Relaxed structures: Ni(111) on Li2O(110) (antifluorite structure)

The metal film is strained to fit the substrate, and the learned potential PET-MAD placed it. DFT then relaxed the substrate's upper half and the film's two nearest planes, with the rest of the film rigid.

The substrate's slab alone (48 Li and 24 O atoms), relaxed in r2SCAN+rVV10:
72
Lattice="6.4515 0 0 0 9.1238 0 0 0 27.1732" pbc="T T F"
Li 1.613 1.026 5.5
Li 4.839 1.026 5.5
Li 1.613 3.53 5.501
Li 4.838 3.53 5.501
Li 1.613 5.588 5.5
Li 4.839 5.588 5.5
Li 1.613 8.092 5.501
Li 4.838 8.092 5.501
O 0.001 4.559 5.582
O 3.227 4.559 5.582
O 0.001 9.121 5.582
O 3.227 9.121 5.582
Li 0 1.14 7.096
Li 3.226 1.14 7.096
O 1.613 2.279 7.055
O 4.839 2.279 7.055
Li 3.225 3.417 7.095
Li 6.451 3.417 7.095
Li 0 5.702 7.096
Li 3.226 5.702 7.096
O 1.613 6.841 7.055
O 4.839 6.841 7.055
Li 3.225 7.979 7.095
Li 6.451 7.979 7.095
O 0 0 8.714
O 3.226 0 8.714
Li 1.613 1.141 8.714
Li 4.839 1.141 8.714
Li 1.613 3.421 8.714
Li 4.839 3.421 8.714
O 0 4.562 8.714
O 3.226 4.562 8.714
Li 1.613 5.702 8.714
Li 4.839 5.702 8.714
Li 1.613 7.983 8.714
Li 4.839 7.983 8.714
Li 0 1.143 10.324
Li 3.226 1.143 10.324
O 1.613 2.281 10.306
O 4.838 2.281 10.306
Li 0 3.419 10.324
Li 3.226 3.419 10.324
Li 0 5.705 10.324
Li 3.226 5.705 10.324
O 1.613 6.843 10.306
O 4.838 6.843 10.306
Li 0 7.981 10.324
Li 3.226 7.981 10.324
Li 1.613 1.137 11.93
Li 4.839 1.137 11.93
Li 1.613 3.426 11.93
Li 4.839 3.426 11.93
Li 1.613 5.699 11.93
Li 4.839 5.699 11.93
Li 1.613 7.988 11.93
Li 4.839 7.988 11.93
O 0 0 11.982
O 3.226 0 11.982
O 0 4.562 11.982
O 3.226 4.562 11.982
O 1.613 2.281 13.448
O 4.839 2.281 13.448
O 1.613 6.843 13.448
O 4.839 6.843 13.448
Li 0 1.247 13.521
Li 3.226 1.247 13.521
Li 0 3.316 13.521
Li 3.226 3.316 13.521
Li 0 5.809 13.521
Li 3.226 5.809 13.521
Li 0 7.878 13.521
Li 3.226 7.878 13.521

The strained film alone (44 Ni atoms), relaxed in r2SCAN+rVV10:
44
Lattice="6.4515 0 0 0 9.1238 0 0 0 27.1732" pbc="T T F"
Ni 0.699 0.505 15.9
Ni 3.045 1.334 15.9
Ni 5.391 2.164 15.9
Ni 1.285 2.993 15.9
Ni 3.631 3.822 15.9
Ni 5.977 4.652 15.9
Ni 1.872 5.481 15.9
Ni 4.218 6.311 15.9
Ni 0.112 7.14 15.9
Ni 2.458 7.97 15.9
Ni 4.804 8.799 15.9
Ni 2.11 0.24 17.864
Ni 4.456 1.07 17.864
Ni 0.351 1.899 17.864
Ni 2.697 2.729 17.864
Ni 5.043 3.558 17.864
Ni 0.937 4.388 17.864
Ni 3.283 5.217 17.864
Ni 5.629 6.046 17.864
Ni 1.524 6.876 17.864
Ni 3.87 7.705 17.864
Ni 6.216 8.535 17.864
Ni 5.869 0.803 19.836
Ni 1.763 1.632 19.836
Ni 4.109 2.462 19.836
Ni 0.004 3.291 19.836
Ni 2.35 4.12 19.836
Ni 4.696 4.95 19.836
Ni 0.59 5.779 19.836
Ni 2.936 6.609 19.836
Ni 5.282 7.438 19.836
Ni 1.177 8.268 19.836
Ni 3.523 9.097 19.836
Ni 0.786 0.526 21.837
Ni 3.132 1.356 21.837
Ni 5.478 2.185 21.837
Ni 1.372 3.014 21.837
Ni 3.718 3.844 21.837
Ni 6.064 4.673 21.837
Ni 1.959 5.503 21.837
Ni 4.305 6.332 21.837
Ni 0.199 7.162 21.837
Ni 2.545 7.991 21.837
Ni 4.891 8.82 21.837
